Relaxed structures: amorphous Si75Al20Li5 oxide

A learned potential made each cell by melting and quenching, and DFT then relaxed it at 0 K.

A cell of the glass, with its volume free (Al7LiO65Si27), relaxed in r2SCAN+rVV10:
100
Lattice="11.0255 0 0 0 11.0255 0 0 0 11.0255" pbc="T T T"
O 1.016 2.3 0.047
O 4.268 2.451 0.052
Al 2.59 3.156 0.053
O 9.822 6.432 0.232
O 0.837 8.125 0.179
O 1.732 10.704 0.207
O 9.086 2.694 0.274
Si 0.496 0.731 0.367
O 3.309 8.549 0.549
O 5.359 0.22 0.551
O 7.397 7.13 0.791
Si 1.863 9.189 0.82
Si 4.049 7.193 1.007
O 6.585 2.661 1.115
Si 5.32 1.697 1.227
O 3.09 5.845 1.165
Si 8.641 6.278 1.348
Si 8.099 3.17 1.444
O 10.892 4.406 1.467
O 8.099 4.784 1.568
O 10.877 0.667 1.813
O 2.667 3.336 1.956
O 1.659 9.37 2.426
Si 2.984 4.954 2.516
O 4.617 7.475 2.508
O 6.814 10.248 2.456
O 4.831 1.424 2.713
O 8.636 2.57 2.839
O 9.119 6.906 2.767
Al 9.9 1.439 2.981
Si 0.183 4.451 3.033
O 1.57 5.309 3.212
O 2.149 0.842 3.31
Si 2.053 2.417 3.35
O 0.404 2.753 3.346
O 4.392 5.066 3.292
Al 5.343 10.852 3.316
Si 2.345 10.249 3.604
Si 5.097 6.512 3.745
O 6.711 6.573 3.693
O 9.163 0.062 3.802
O 3.904 10.014 3.768
Si 7.759 10.262 3.751
Si 8.151 7.181 4.058
O 10.338 4.913 4.281
O 8.272 8.798 4.302
O 2.637 3.343 4.475
Li 10.218 9.752 4.678
O 6.499 10.797 4.724
O 1.405 9.868 4.89
O 4.626 6.781 5.231
O 8.693 6.482 5.399
Si 9.967 5.545 5.739
Al 2.918 3.561 6.176
O 3.84 2.152 6.353
O 0.046 6.564 6.37
O 10.673 10.785 6.397
Si 1.16 10.138 6.495
Al 6.568 10.727 6.496
O 8.057 0.612 6.555
O 9.719 4.345 6.748
Al 4.882 6.261 6.88
O 2.26 0.099 7.081
O 3.609 4.987 7.148
O 6.842 9.145 7.114
O 4.962 11.011 7.053
Si 9.444 0.453 7.305
Si 3.681 0.878 7.279
O 1.554 3.765 7.276
O 6.349 5.396 7.296
O 1.144 8.739 7.29
Si 0.619 7.262 7.72
O 9.986 1.895 7.797
O 4.771 7.631 7.933
Si 9.559 3.444 8.092
Si 2.307 4.814 8.256
Si 6.017 8.552 8.346
O 7.953 3.472 8.36
O 1.769 6.334 8.363
O 9.214 10.34 8.443
Si 6.698 4.465 8.543
O 3.589 1.479 8.83
O 5.322 3.615 8.858
O 10.57 7.432 8.917
O 10.441 4.034 9.316
O 7.075 7.708 9.27
O 6.154 1.275 9.433
Si 4.871 2.227 9.447
O 5.567 9.704 9.452
O 2.583 4.234 9.749
O 6.974 5.239 9.957
Si 9.209 10.388 10.042
O 10.404 0.417 10.307
Si 6.242 10.894 10.26
Si 6.625 6.732 10.455
Si 10.461 7.711 10.502
O 9.516 8.982 10.741
O 7.789 10.796 10.655
O 5.066 6.821 10.864
Al 10.539 3.55 10.969

A cell of the glass, with its volume free (Al7Li3O64Si26), relaxed in r2SCAN+rVV10:
100
Lattice="11.0388 0 0 0 11.0388 0 0 0 11.0388" pbc="T T T"
O 8.609 1.62 0.042
Si 0.226 3.498 0.086
O 4.031 5.285 0.084
Si 4.351 10.679 0.11
Al 1.616 9.153 0.214
O 4.82 1.16 0.34
O 1.523 4.479 0.382
O 10.6 8.326 0.421
Si 5.508 5.849 0.524
O 5.229 7.461 0.529
Si 2.937 4.594 1.115
O 10.191 3.757 1.209
O 2.569 7.969 1.196
O 9.387 10.382 1.306
Si 8.59 0.761 1.374
O 6.232 3.088 1.487
O 4.641 9.851 1.46
Si 4.863 2.205 1.583
O 3.551 3.177 1.594
O 0.955 10.016 1.623
Si 10.553 9.35 1.731
Si 5.319 8.443 1.782
O 7.102 0.18 1.874
O 5.91 5.532 2.048
O 6.858 8.615 2.275
O 2.902 5.632 2.391
O 10.664 6.023 2.597
Si 2.735 7.227 2.576
O 9.155 1.554 2.708
Si 6.585 4.175 2.704
Al 9.841 4.463 2.753
O 4.86 1.414 2.984
O 8.11 4.436 2.97
Si 7.083 10.066 3.044
O 4.331 7.894 3.117
O 10.332 8.556 3.157
Si 11.014 7.152 3.635
O 1.64 7.505 3.755
O 5.707 3.644 3.997
O 5.797 9.95 4.045
O 8.363 10.425 3.982
Si 8.591 1.023 4.135
Si 5.583 2.019 4.328
O 10.471 4.043 4.379
O 7.154 1.634 4.465
Si 4.848 8.76 4.606
O 3.531 9.515 5.118
O 10.668 6.604 5.175
O 9.593 1.394 5.351
O 4.817 1.352 5.538
Si 10.973 4.99 5.54
O 5.578 7.748 5.566
Li 1.967 8.568 5.721
O 1.525 4.833 5.879
Al 3.756 0.055 5.976
O 2.143 0.769 6.007
O 3.986 5.745 6.42
Si 9.465 0.902 6.867
O 10.171 4.73 7.039
Si 2.519 5.526 6.965
Al 5.277 6.771 6.997
O 8.254 10.931 7.021
Si 1.996 1.822 7.168
O 10.761 0.085 7.281
O 0.667 2.72 7.276
O 1.738 6.931 7.262
O 3.325 2.678 7.381
O 1.432 9.305 7.54
O 4.092 10.455 7.562
O 6.635 5.897 7.747
Li 9.406 6.517 7.65
O 6.469 9.375 7.913
O 9.355 2.163 8.002
Si 10.483 3.445 8.041
O 4.497 7.8 8.264
Si 0.81 10.59 8.289
Si 1.185 7.905 8.41
Si 4.92 9.373 8.378
Si 7.577 10.418 8.425
O 2.591 4.845 8.46
O 1.8 0.837 8.578
Si 3.589 3.564 8.73
O 10.617 7.702 8.668
O 5.115 4.008 8.797
Si 6.519 4.799 8.934
O 7.037 0.749 9.07
O 7.688 3.719 9.062
O 8.593 9.606 9.37
Al 8.005 2.093 9.533
O 10.7 3.868 9.569
O 1.978 8.075 9.796
O 0.31 10.134 9.751
Al 10.035 8.889 9.902
O 3.133 2.667 9.957
Li 3.618 7.175 10.028
O 4.957 9.82 9.953
Al 2.11 1.329 10.332
O 6.535 5.573 10.385
O 2.725 10.759 10.879
O 0.701 1.96 11.037

A cell of the glass, with its volume free (Al7LiO65Si27), relaxed in r2SCAN+rVV10:
100
Lattice="11.1886 0 0 0 11.1886 0 0 0 11.1886" pbc="T T T"
Si 9.963 1.881 0.176
O 4.185 5.646 0.172
Si 10.635 8.465 0.181
O 5.84 10.069 0.197
O 6.751 3.819 0.335
O 9.489 9.551 0.68
O 8.119 5.993 0.88
O 4.158 0.747 1.117
O 10.766 2.966 1.092
O 5.292 7.805 1.142
O 9.049 0.972 1.179
Si 1.176 2.979 1.401
Si 7.241 4.818 1.504
Si 4.725 6.337 1.532
O 11.184 7.597 1.458
Si 9.397 10.702 1.794
O 1.415 1.469 1.882
Li 6.528 9.832 2.113
O 5.895 5.44 2.185
O 1.705 4.188 2.317
O 3.423 6.37 2.448
O 8.064 3.926 2.555
Al 3.797 0.346 2.741
O 10.826 10.665 2.692
O 10.108 5.516 2.945
O 2.352 10.529 2.94
Si 1.096 0.31 2.994
Si 10.932 6.925 2.953
O 8.443 10.178 2.997
Si 2.344 5.426 3.197
O 5.351 10.778 3.218
O 1.171 6.454 3.59
Si 9.168 4.39 3.651
O 3.394 1.651 3.903
O 10.232 8.039 3.866
Al 9.769 9.655 4.118
O 9.877 3.074 4.241
O 0.716 0.994 4.373
O 3.134 4.764 4.423
O 8.352 5.153 4.824
Si 5.721 10.633 4.765
O 5.661 5.408 5.088
Al 11.019 2.191 5.165
O 5.738 9.065 5.163
O 7.08 0.137 5.335
Si 3.851 1.661 5.432
Si 4.313 4.602 5.518
O 4.578 0.223 5.612
O 4.687 3.024 5.683
Si 7.138 5.697 5.69
O 9.959 10.263 5.705
O 0.762 3.431 5.939
O 7.403 7.266 5.978
Si 6.408 8.426 6.508
O 11.087 1.193 6.811
O 3.037 1.443 6.933
O 3.731 5.118 6.91
Si 7.186 0.054 6.987
O 7.205 4.922 7.109
Si 10.03 11.099 7.068
Si 0.319 4.133 7.274
O 7.204 9.614 7.281
O 8.63 0.66 7.377
O 0.876 5.587 7.484
O 5.318 7.733 7.467
O 3.87 9.88 7.618
O 5.989 0.769 7.741
Al 1.457 1.435 7.702
Al 2.528 5.978 7.737
O 9.989 3.941 7.851
Al 4.324 0.293 7.98
O 2.746 7.58 8.141
Si 4.069 8.456 8.269
O 1.193 3.114 8.449
O 10.473 10.328 8.422
Si 6.935 4.72 8.633
O 1.541 0.252 8.93
O 6.901 3.167 9.022
O 5.573 5.43 9.179
Si 9.692 4.192 9.438
O 2.74 4.975 9.387
O 8.378 5.284 9.44
O 4.196 0.371 9.703
Si 0.286 10.753 9.655
Si 1.427 4.022 9.837
O 4.459 8.44 9.855
O 11.148 4.72 10.03
Si 4.317 4.816 10.032
O 4.597 3.243 10.203
O 9.259 2.87 10.261
O 7.014 7.879 10.292
Si 6.174 2.794 10.438
O 9.906 7.474 10.352
O 10.836 0.795 10.553
Al 8.339 6.838 10.596
O 0.528 9.452 10.612
O 6.336 1.295 10.899
Si 5.676 8.517 10.888
Si 5.024 0.302 11.05
O 1.88 3.203 11.114

A cell of the glass, with its volume free (Al8Li2O65Si26), relaxed in r2SCAN+rVV10:
101
Lattice="11.0128 0 0 0 11.0128 0 0 0 11.0128" pbc="T T T"
O 4.804 9.156 0.107
Si 3.179 5.583 0.224
Si 10.178 0.445 0.311
Al 7.28 5.939 0.422
O 6.077 0.487 0.458
Al 0.304 5.731 0.467
O 3.04 7.224 0.468
O 10.666 3.929 0.688
O 8.728 0.524 1.026
O 7.291 9.281 1.012
O 2.111 9.292 1.129
O 0.421 0.653 1.242
O 6.062 6.987 1.177
O 8.655 5.423 1.349
Si 5.846 8.543 1.302
Si 7.334 10.87 1.265
O 3.557 4.877 1.619
O 0.792 6.855 1.698
Si 2.085 7.793 1.818
Si 9.413 4.135 1.9
Al 1.495 10.654 2.132
O 8.562 2.875 2.308
O 5.329 9.345 2.639
O 7.101 0.225 2.885
O 2.611 0.64 2.949
Si 4.32 4.355 2.934
O 5.917 4.569 2.949
O 10.46 4.592 3.039
O 3.915 2.842 3.229
O 2.883 7.684 3.178
Al 8.358 1.593 3.446
O 0.619 9.821 3.377
O 9.805 0.747 3.661
Si 5.883 10.403 3.744
Si 3.543 1.436 3.917
O 9.827 7.064 3.953
O 4.87 0.53 4.2
Si 10.694 5.682 4.185
O 3.997 5.351 4.261
O 6.08 7.255 4.334
Si 10.621 10.582 4.345
Al 5.867 5.572 4.373
O 1.225 5.895 4.513
Al 2.772 6.677 4.606
O 7.57 1.938 4.938
O 9.555 9.509 4.95
O 6.512 9.665 5.025
Si 9.54 7.96 5.283
O 2.962 1.812 5.425
O 9.915 5.064 5.531
Si 6.588 8.118 5.569
O 0.311 0.187 5.684
O 6.602 5.009 5.815
O 8.092 7.724 5.989
O 3.24 7.484 6.101
O 10.645 7.426 6.386
Si 7.603 1.555 6.474
O 4.844 3.238 6.57
O 6.271 0.694 6.847
Si 3.503 2.404 6.803
Si 10.434 5.878 6.832
O 4.2 9.915 6.844
Si 10.596 0.742 7.002
O 8.962 0.839 6.966
Si 6.211 4.02 6.971
O 5.709 7.876 6.957
O 0.096 2.298 7.122
O 0.783 5.077 7.215
Si 4.082 8.298 7.192
O 7.433 2.967 7.353
Si 5.045 0.027 7.617
O 2.435 3.181 7.766
Si 0.84 3.572 7.779
O 3.859 1.203 7.915
O 9.326 5.824 8.045
O 10.998 10.755 8.204
O 5.948 4.819 8.358
Li 6.302 6.84 8.543
Li 8.875 3.877 8.576
O 9.729 8.396 8.717
O 3.771 8.168 8.773
O 5.642 10.567 9.04
O 10.991 3.771 9.15
Si 10.869 9.472 9.217
Si 9.263 6.951 9.305
O 1.307 8.881 9.53
Al 3.261 1.861 9.722
O 4.648 2.884 9.818
Si 5.4 4.291 9.84
O 7.751 6.826 9.9
O 4.322 5.473 10.129
O 10.146 1.745 10.339
Al 2.866 8.625 10.261
O 3.561 0.287 10.44
O 1.753 2.355 10.385
O 10.328 6.487 10.358
Si 0.258 2.901 10.502
Si 5.032 10.69 10.532
O 10.175 10.058 10.56
O 1.753 5.11 10.736
O 6.639 4.426 10.823

A cell of the glass, with its volume free (Al6Li2O64Si27), relaxed in r2SCAN+rVV10:
99
Lattice="10.981 0 0 0 10.981 0 0 0 10.981" pbc="T T T"
O 4.779 1.249 0.133
Si 3.568 0.23 0.179
Si 0.102 6.439 0.162
O 6.547 5.923 0.445
O 6.403 9.942 0.578
O 0.778 5.072 0.734
Si 5.999 2.063 0.775
O 2.233 8.669 0.902
Si 3.991 4.37 0.971
O 5.344 3.516 1.107
O 10.61 7.366 1.452
O 8.093 8.052 1.557
O 2.735 3.733 1.716
O 4.256 5.826 1.693
O 3.234 10.898 1.724
Si 5.838 6.291 1.813
Si 6.788 9.028 1.782
Si 1.155 4.085 1.986
O 6.584 1.483 2.145
Li 3.474 7.627 2.115
O 5.601 7.899 2.093
Si 2.068 9.8 2.069
O 0.442 2.683 2.209
O 0.707 10.589 2.313
O 9.178 0.985 2.446
Si 9.312 7.407 2.4
O 8.18 3.447 2.571
Al 10.873 1.098 2.79
O 9.057 5.891 2.88
Si 7.95 1.855 2.963
O 6.543 5.537 3.035
O 7.158 9.935 3.085
O 1.002 5.121 3.286
Si 7.953 4.805 3.398
O 2.619 8.93 3.399
O 9.318 8.399 3.785
Si 7.897 9.266 4.332
O 10.925 1.087 4.583
O 7.713 1.778 4.578
Si 0.286 5.107 4.732
O 10.491 3.69 4.822
O 6.776 8.208 4.832
O 8.023 4.496 4.981
Si 2.403 9.238 4.997
O 10.242 6.28 5.18
O 0.844 9.35 5.253
O 5.601 5.876 5.411
O 3.111 10.666 5.351
Al 10.187 9.116 5.459
O 8.703 10.051 5.456
Si 10.899 2.312 5.558
Al 7.879 2.965 5.79
O 3.665 3.96 5.853
O 1.408 5.192 5.909
Si 6.463 7.145 5.993
O 3.097 8.116 5.974
O 1.355 2.597 6.256
Si 5.006 4.731 6.321
O 6.102 3.477 6.388
O 4.911 1.176 6.525
Si 2.183 3.946 6.556
Si 9.515 6.633 6.605
O 7.899 6.714 6.577
Si 3.72 0.114 6.78
O 9.655 2.29 6.765
O 10.076 8.119 6.927
O 5.454 7.665 7.104
Si 5.614 2.261 7.437
Si 3.969 8.251 7.382
O 4.343 9.825 7.527
O 9.949 5.558 7.723
O 2.651 0.754 7.782
O 7.15 2.005 7.865
O 4.751 5.197 7.881
O 2.396 4.082 8.159
Si 9.94 2.025 8.45
O 0.411 1.418 8.644
O 4.685 2.789 8.639
Li 0.148 8.362 8.558
O 3.216 7.76 8.702
Si 3.859 4.196 8.842
Si 1.64 0.425 9.004
O 7.653 5.26 8.98
O 8.989 0.886 9.087
Si 9.239 5.016 9.096
O 1.313 9.824 9.148
O 6.443 10.87 9.068
O 9.671 3.448 9.156
Si 7.402 1.116 9.279
O 6.238 8.005 9.571
Al 6.771 6.457 9.842
Al 5.727 9.582 9.986
O 0.941 7.313 10.086
Al 2.314 8.561 10.05
O 3.945 9.847 10.302
O 2.294 0.917 10.408
O 3.75 4.649 10.359
O 9.74 5.903 10.354
O 7.116 2.075 10.558

A cell of the glass, with its volume free (Al8Li2O67Si27), relaxed in r2SCAN+rVV10:
104
Lattice="11.3387 0 0 0 11.3387 0 0 0 11.3387" pbc="T T T"
O 3.015 4.189 0.204
Si 2.803 5.784 0.212
Si 0.088 8.636 0.18
Si 7.075 10.339 0.284
O 4.214 6.539 0.432
Li 10.113 11.204 0.501
O 7.637 3.214 0.67
Al 8.187 4.923 0.744
O 6.752 5.866 0.755
O 5.567 10.257 0.848
O 2.766 1.782 0.987
Si 5.48 6.482 1.434
O 1.853 6.166 1.515
O 8.116 10.648 1.495
O 5.432 2.102 1.728
O 11.204 9.157 1.679
Si 6.915 2.691 2.013
O 9.249 5.237 2.048
O 5.789 7.987 1.969
Si 3.859 1.94 2.151
Si 5.123 9.412 2.186
O 3.534 9.375 2.557
O 10.173 0.008 2.723
O 7.926 1.58 2.716
Si 8.544 0.113 2.843
O 5.011 5.723 2.788
O 3.741 0.535 2.915
Si 1.488 5.755 3.03
Si 11.196 10.101 2.993
O 3.412 3.172 3.103
O 6.911 3.845 3.137
O 0.553 4.443 3.125
O 1.317 10.715 3.174
Al 10.326 5.202 3.298
Si 2.907 10.627 3.423
O 5.808 10.115 3.463
O 0.14 6.722 3.65
O 2.739 6.08 3.999
Si 4.344 5.852 4.229
O 10.662 9.184 4.206
O 8.132 10.813 4.264
Al 7.674 3.851 4.628
Si 3.547 3.217 4.727
O 9.112 4.978 4.752
Si 6.678 10.311 4.787
Si 11.312 7.855 4.882
O 4.587 4.466 5.042
O 3.098 10.538 5.039
O 5.047 7.026 5.119
O 4.041 1.819 5.23
O 2.131 3.715 5.347
O 1.402 8.195 5.466
O 6.851 8.921 5.576
O 5.983 0.077 5.749
O 10.152 7.158 5.827
O 7.333 2.819 5.873
Si 9.025 6.024 6.083
O 7.471 6.49 6.147
Si 6.204 7.549 6.125
Al 4.086 0.394 6.263
Al 2.208 9.491 6.289
Al 6.591 1.54 6.727
Si 1.897 4.295 6.836
O 0.937 10.489 6.911
O 0.338 3.854 7.147
O 1.869 5.888 7.074
O 3.828 9.844 7.143
O 2.65 0.979 7.399
O 9.305 5.084 7.356
O 5.05 1.499 7.53
O 5.544 7.84 7.587
O 2.996 3.718 7.828
O 7.651 0.992 7.985
Si 1.375 0.173 8.05
Si 10.549 4.39 8.13
Si 4.834 9.168 8.25
Al 3.655 2.205 8.262
O 1.613 8.27 8.454
O 0.234 1.155 8.586
Al 1.525 6.535 8.623
O 5.986 10.233 8.593
O 8.599 10.033 8.716
Si 7.344 11.069 8.878
O 11.149 5.735 9.004
O 10.128 3.233 9.139
O 9.294 7.548 9.319
O 1.976 10.724 9.356
O 3.917 8.869 9.563
Si 2.302 9.17 9.624
Si 11.052 2.046 9.846
O 3.579 2.114 9.949
Si 8.978 9.016 9.89
Si 10.065 6.371 10.147
O 2.196 6.225 10.153
O 7.241 0.172 10.485
O 1.021 2.748 10.528
Li 8.358 2.073 10.628
O 9.096 5.247 10.625
O 10.333 9.551 10.673
O 10.072 1.318 10.846
O 7.709 8.998 10.932
Si 2.574 2.72 11.019
O 1.616 8.868 11.078
O 10.954 7.108 11.287
